Relaxed surfaces of Y2LaNi2CuSi5S (Pmmn)

Miller indices refer to the conventional cell with roughly a = 4.0 Å, b = 4.0 Å, c = 25.6 Å. A slab's termination, or an adsorbate's site, needn't be the most stable one. Unless it was free, the lattice is the bulk crystal's, which may come from another functional.

A (001) slab (2 Cu, 2 La, 4 Ni, 2 S, 10 Si and 4 Y atoms), relaxed in r2SCAN:
24
Lattice="3.988 0 0 0 4.0219 0 0 0 39.0583" pbc="T T F"
S 2.991 1.005 7.803
La 0.997 3.016 8.739
Cu 2.991 1.005 10.107
Si 0.997 1.005 11.396
Si 2.991 3.016 11.39
Ni 0.997 3.016 12.55
Y 2.991 1.005 13.807
Si 0.997 3.016 14.82
Si 2.991 3.016 16.142
Y 0.997 1.005 17.207
Ni 2.991 3.016 18.391
Si 2.991 1.005 19.532
Si 0.997 3.016 19.526
Ni 0.997 1.005 20.667
Y 2.991 3.016 21.851
Si 0.997 1.005 22.916
Si 2.991 1.005 24.238
Y 0.997 3.016 25.251
Ni 2.991 1.005 26.509
Si 0.997 1.005 27.668
Si 2.991 3.016 27.662
Cu 0.997 3.016 28.951
La 2.991 1.005 30.319
S 0.997 3.016 31.255

A (113) slab (8 Cu, 8 La, 16 Ni, 8 S, 40 Si and 16 Y atoms), relaxed in r2SCAN:
96
Lattice="5.6639 0 0 2.7599 27.0144 0 0 0 26.3893" pbc="T T F"
Si 1.388 0.663 8.097
Si 5.632 24.076 8.192
Cu 1.371 10.491 8.416
S 1.383 12.745 8.549
Y 2.719 25.17 8.536
La 4.214 12.128 8.711
Ni 4.193 20.221 8.757
Ni 5.615 26.204 8.846
Y 6.979 21.489 8.884
Si 4.14 22.449 8.944
Si 2.989 9.022 9.142
Si 5.415 9.029 9.129
Si 1.418 5.314 9.338
S 4.211 15.033 9.302
Si 2.541 18.817 9.364
Si 5.852 18.808 9.377
Ni 5.595 1.505 9.538
La 7.04 15.749 9.642
Y 4.182 6.357 9.68
Cu 4.196 17.261 9.848
Y 2.762 2.609 9.852
Ni 1.352 7.511 9.892
Si 5.585 3.68 10.088
Si 4.161 26.972 10.49
Si 6.996 26.968 10.472
Si 2.782 23.299 10.842
Cu 4.212 9.827 11.035
Y 5.585 24.326 11.189
La 1.387 11.244 11.348
Ni 7.049 19.495 11.261
S 4.22 12.04 11.529
Y 4.207 20.641 11.455
Ni 2.795 25.443 11.505
Si 2.684 8.197 11.703
Si 5.74 8.206 11.728
Si 7.046 21.642 11.825
Si 4.222 4.496 11.949
Si 2.933 17.916 11.881
Si 5.513 17.91 11.866
S 7.059 14.142 12.091
Ni 2.827 0.622 12.167
Y 1.384 5.487 12.292
La 4.227 14.929 12.318
Y 5.661 1.746 12.528
Ni 4.221 6.697 12.612
Si 2.84 2.765 12.832
Cu 7.056 16.385 12.753
Si 4.202 26.126 13.216
Si 7.03 26.121 13.173
Cu 1.416 8.849 13.637
Si 5.632 22.468 13.557
Ni 4.251 18.536 13.778
Y 2.811 23.487 13.861
La 4.245 10.305 14.071
Y 7.088 19.746 14.098
Ni 5.645 24.611 14.222
S 1.413 11.092 14.298
Si 4.25 20.737 14.44
Si 2.958 7.323 14.524
Si 5.539 7.317 14.508
Si 1.425 3.591 14.564
Si 2.732 17.027 14.661
Si 5.788 17.036 14.687
Y 4.264 4.592 14.935
S 4.252 13.194 14.86
Ni 2.772 26.804 14.884
La 7.085 13.989 15.041
Ni 1.423 5.738 15.128
Y 2.887 0.908 15.201
Cu 4.26 15.406 15.354
Si 5.69 1.935 15.547
Si 4.235 25.279 15.918
Si 7.071 25.275 15.899
Si 2.887 21.554 16.301
Cu 4.276 7.972 16.541
Ni 7.12 17.722 16.497
Y 5.71 22.624 16.537
La 1.432 9.484 16.747
Y 4.29 18.876 16.709
Ni 2.877 23.729 16.851
Si 2.619 6.425 17.012
Si 5.931 6.416 17.025
S 4.261 10.2 17.087
Si 7.054 19.919 17.051
Si 5.483 16.212 17.248
Si 3.057 16.205 17.26
Si 4.332 2.784 17.446
Y 1.493 3.744 17.506
Ni 5.616 26.044 17.544
Ni 4.279 5.012 17.632
La 4.258 13.105 17.679
S 1.425 12.488 17.841
Y 0.089 0.063 17.853
Cu 7.101 14.742 17.974
Si 2.84 1.157 18.197
Si 7.084 24.57 18.292

A (113) slab (8 Cu, 8 La, 16 Ni, 8 S, 40 Si and 16 Y atoms), relaxed in r2SCAN with the first 39 atoms held:
96
Lattice="5.6639 0 0 2.7599 27.0144 0 0 0 26.1258" pbc="T T F"
Ni 7.032 19.496 11.002
Y 5.604 24.365 11.124
La 1.392 11.21 11.241
Y 4.2 20.686 11.396
S 4.224 12.006 11.504
Ni 2.772 25.487 11.495
Si 2.82 8.174 11.726
Si 5.652 8.18 11.728
Si 7.032 21.649 11.715
Si 4.248 4.475 11.992
Si 2.796 17.949 11.982
Si 5.628 17.944 11.98
Ni 2.844 0.637 12.213
S 7.056 14.118 12.204
Y 1.416 5.438 12.312
La 4.224 14.914 12.467
Y 5.676 1.759 12.584
Ni 4.248 6.628 12.706
Si 2.844 2.772 12.92
Cu 7.056 16.308 12.929
Si 4.2 26.129 13.2
Si 7.032 26.119 13.196
Cu 1.416 8.925 13.467
Si 5.628 22.462 13.476
Ni 4.224 18.605 13.69
Y 2.796 23.474 13.812
La 4.248 10.32 13.929
Y 7.056 19.795 14.085
S 1.416 11.115 14.192
Ni 5.628 24.596 14.183
Si 2.844 7.29 14.417
Si 5.676 7.284 14.415
Si 4.224 20.758 14.404
Si 1.44 3.585 14.681
Si 2.82 17.053 14.668
Si 5.652 17.059 14.67
S 4.248 13.228 14.892
Ni 2.796 26.761 14.901
Y 4.272 4.548 15
Si 1.235 0.689 7.987
Si 4.373 0.694 7.985
Si 5.638 24.034 8.16
Cu 1.392 10.478 8.33
S 1.391 12.746 8.533
Y 2.72 25.094 8.494
La 4.224 12.146 8.681
Ni 4.175 20.195 8.679
Ni 5.561 26.221 8.741
Y 6.965 21.457 8.796
Si 4.124 22.425 8.907
Si 2.996 8.987 9.066
Si 5.455 8.997 9.072
Si 2.554 18.729 9.23
Si 5.814 18.73 9.24
Si 1.431 5.324 9.362
S 4.208 15.001 9.435
Ni 5.634 1.6 9.633
Y 4.213 6.339 9.698
La 7.036 15.74 9.731
Y 2.785 2.616 9.821
Ni 1.387 7.513 9.961
Cu 4.191 17.24 10.06
Si 5.646 3.722 10.222
Si 4.18 27.003 10.467
Si 6.981 26.993 10.468
Si 2.792 23.317 10.814
Cu 4.224 9.836 10.92
La 7.076 13.991 15.111
Y 2.892 0.9 15.217
Ni 1.433 5.705 15.179
Cu 4.244 15.395 15.478
Si 5.687 1.901 15.59
Si 7.032 25.243 15.901
Si 4.285 25.251 15.912
Si 2.87 21.59 16.304
Cu 4.275 7.973 16.351
Ni 7.085 17.747 16.424
Y 5.694 22.607 16.45
La 1.431 9.49 16.647
Y 4.266 18.921 16.712
Ni 2.829 23.784 16.766
Si 2.64 6.438 17.026
Si 5.927 6.44 17.039
S 4.26 10.211 16.969
Si 7.02 19.953 17.018
Si 3.015 16.258 17.32
Si 5.476 16.262 17.316
Si 4.325 2.747 17.488
Ni 5.676 25.985 17.518
Y 1.511 3.734 17.566
Ni 4.3 4.991 17.66
La 4.245 13.094 17.71
Y 0.077 -0.001 17.817
S 1.414 12.498 17.846
Cu 7.082 14.765 18.036
Si 2.866 1.06 18.258

A (112) slab (8 Cu, 8 La, 16 Ni, 8 S, 40 Si and 16 Y atoms), relaxed in r2SCAN with the first 37 atoms held:
96
Lattice="5.6639 0 0 -0.048 26.2618 0 0 0 27.065" pbc="T T F"
S 4.2 14.828 11.563
Si 2.796 8.873 11.697
Si 5.628 8.867 11.696
La 1.368 15.646 11.743
Si 2.772 23.258 11.975
Cu 4.2 17.081 12.06
Y 5.604 24.3 12.205
Si 1.392 5.214 12.339
Ni 2.772 25.454 12.459
Y 4.224 6.205 12.558
Ni 1.368 19.444 12.582
Ni 1.392 7.429 12.829
Y 4.2 20.668 12.852
Ni 5.652 1.419 12.951
Si 1.368 21.658 13.071
Y 2.82 2.573 13.206
Si 5.652 3.615 13.436
Cu 4.224 9.791 13.35
La 1.392 11.226 13.667
Si 2.796 18.006 13.715
Si 5.628 18 13.713
S 4.224 12.044 13.848
Si 4.248 0.005 14.089
Si 1.368 26.257 14.087
S 1.392 14.217 14.328
Si -0.012 8.262 14.463
Si 2.82 8.256 14.461
La 4.224 15.036 14.509
Si -0.036 22.647 14.74
Cu 1.392 16.47 14.826
Y 2.796 23.689 14.97
Si 4.248 4.603 15.105
Ni -0.036 24.843 15.225
Y 1.416 5.594 15.323
Ni 4.224 18.833 15.347
Ni 4.248 6.818 15.594
Y 1.392 20.057 15.618
Cu 4.207 10.845 8.114
S 4.209 13.131 8.075
La 1.377 12.491 8.258
S 1.369 15.55 8.519
Si 1.511 1.093 8.732
Si 4.07 1.089 8.727
Si 0.144 9.427 8.985
Si 2.605 9.441 8.992
La 4.2 16.096 9.033
Cu 1.359 17.621 9.341
Si -0.008 23.733 9.276
Y 2.729 24.821 9.502
Si 4.243 5.796 9.629
Ni 5.57 25.952 9.65
Y 1.36 6.838 9.858
Ni 4.197 8.036 10.01
Ni 4.165 20.058 10.095
Y 1.298 21.188 10.151
Si 4.125 22.251 10.2
Ni 2.788 2.12 10.287
Y 5.597 3.154 10.376
Si 2.795 4.292 10.653
Cu 1.37 10.471 10.743
La 4.208 11.877 10.949
Si -0.029 18.576 10.9
Si 2.735 18.568 10.913
S 1.375 12.722 11.049
Si 1.372 0.606 11.288
Si 4.232 0.607 11.284
Ni 2.844 0.827 15.727
Si 4.208 21.075 15.827
Y 0.038 1.996 15.91
Si 2.834 3.026 16.188
Cu 1.426 9.107 16.323
La 4.247 10.611 16.455
Si -0.031 17.397 16.514
Si 2.844 17.386 16.512
S 1.413 11.388 16.678
Si 1.362 25.681 16.85
Si 4.288 25.683 16.862
S 4.241 13.514 17.075
Si 3.062 7.7 17.315
Si 5.482 7.69 17.295
La 1.408 14.324 17.331
Cu 4.245 15.682 17.528
Si 2.874 22.118 17.628
Y 0.032 23.128 17.683
Ni 2.826 24.352 17.891
Si 1.474 4.033 17.996
Y 4.324 5.027 18
Ni 1.456 6.266 18.001
Ni 1.42 18.379 18.092
Y 4.268 19.529 18.32
Ni 0.061 0.27 18.411
Si 1.342 20.6 18.52
Y 2.889 1.342 18.599
Si 0.015 2.428 18.92
Si 2.923 16.904 19.005
Si 5.562 16.905 19.004

A (111) slab (8 Cu, 8 La, 16 Ni, 8 S, 40 Si and 16 Y atoms), relaxed in r2SCAN with the first 35 atoms held:
96
Lattice="5.6639 0 0 2.8079 25.7997 0 0 0 26.6334" pbc="T T F"
La 4.224 14.994 11.224
Y 2.82 2.463 11.265
Si 5.652 3.524 11.382
Cu 7.056 16.454 11.386
Ni 4.224 18.859 11.651
Y 7.056 20.105 11.789
Si 2.82 8.248 11.904
Si 5.652 8.255 11.905
Si 4.224 21.114 11.9
Si 4.248 0.005 12.418
Si 4.224 25.794 12.417
Si 4.248 4.686 12.935
Si 2.82 17.545 12.93
Si 5.652 17.551 12.931
Y 1.416 5.694 13.046
Ni 4.248 6.94 13.184
Cu 1.416 9.345 13.449
Si 2.82 22.276 13.453
La 4.248 10.806 13.611
Y 5.652 23.336 13.57
S 1.416 11.638 13.703
Ni 2.82 24.511 13.7
S 4.248 13.85 13.947
Ni 2.844 0.978 13.95
La 7.08 14.683 14.039
Y 5.676 2.153 14.08
Si 2.844 3.213 14.197
Cu 4.248 16.144 14.2
Ni 7.08 18.548 14.466
Y 4.248 19.795 14.603
Si 2.844 7.944 14.719
Si 5.676 7.938 14.719
Si 7.08 20.803 14.715
Si 4.248 25.494 15.233
Si 7.08 25.484 15.232
S 1.394 12.094 7.829
Si 2.818 22.955 7.862
S 4.219 14.555 8.012
Cu 1.386 9.825 8.117
La 4.227 11.466 8.098
Y 5.596 24.015 8.062
Ni 2.761 25.167 8.163
Ni 2.77 1.522 8.402
La 7.051 15.138 8.457
Y 5.609 2.685 8.554
Si 2.798 3.757 8.56
Cu 4.209 16.689 8.649
Si 6.999 21.478 8.945
Y 4.144 20.395 9.041
Si 2.996 8.524 9.141
Si 5.445 8.522 9.133
Ni 7.022 19.286 9.117
Si 1.368 0.295 9.627
Si 4.211 0.304 9.619
Si 1.377 4.981 10.016
Si 2.806 17.844 10.05
Si 5.612 17.835 10.058
Y 4.176 5.985 10.222
Ni 1.377 7.253 10.304
Si 5.634 22.581 10.65
Cu 4.23 9.738 10.78
La 1.399 11.145 10.828
S 4.229 12.01 10.848
Y 2.767 23.636 10.823
Ni 5.627 24.803 10.89
Ni 5.65 1.3 11.144
S 7.057 14.148 11.08
Si 1.403 4.347 15.667
Y 4.268 5.45 15.779
Ni 1.423 6.538 15.787
Si 2.831 17.223 15.758
Si 5.681 17.215 15.763
Si 5.689 21.909 16.268
La 1.435 10.542 16.417
Y 2.873 23.089 16.43
Ni 5.678 24.09 16.398
Cu 4.287 8.951 16.476
S 4.264 11.235 16.623
Ni 5.704 0.75 16.81
S 7.09 13.472 16.781
Y 2.905 1.999 16.855
La 4.258 14.177 16.86
Si 5.697 2.988 17.08
Cu 7.097 15.711 17.09
Ni 4.249 18.415 17.174
Y 7.091 19.411 17.348
Si 2.626 7.644 17.432
Si 5.97 7.677 17.483
Si 4.191 20.618 17.452
Si 4.452 25.322 17.83
Si 6.913 25.307 17.831
Si 3.064 16.836 18.285
Si 5.476 16.861 18.286
Ni 4.296 6.497 18.367
Si 4.287 4.266 18.523
Y 1.481 5.182 18.471
